Relaxed crystal structures

LaZrSi (P4/nmm), relaxed in r2SCAN:
{"group": "P4/nmm", "origin": 2, "cell": {"a": 4.324, "c": 8.132}, "sites": [["La", "2c", 0.25, 0.25, 0.644], ["Zr", "2a", 0.75, 0.25, 0], ["Si", "2c", 0.25, 0.25, 0.227]]}

LaReSi (P4/nmm), relaxed in r2SCAN:
{"group": "P4/nmm", "origin": 2, "cell": {"a": 4.102, "c": 7.701}, "sites": [["La", "2c", 0.25, 0.25, 0.6669], ["Re", "2a", 0.75, 0.25, 0], ["Si", "2c", 0.25, 0.25, 0.1819]]}

CaScSi (Pnma), relaxed in r2SCAN:
{"group": "Pnma", "cell": {"a": 7.703, "b": 4.368, "c": 8.567}, "sites": [["Ca", "4c", 0.029, 0.25, 0.6691], ["Sc", "4c", 0.133, 0.25, 0.0632], ["Si", "4c", 0.2729, 0.25, 0.3756]]}
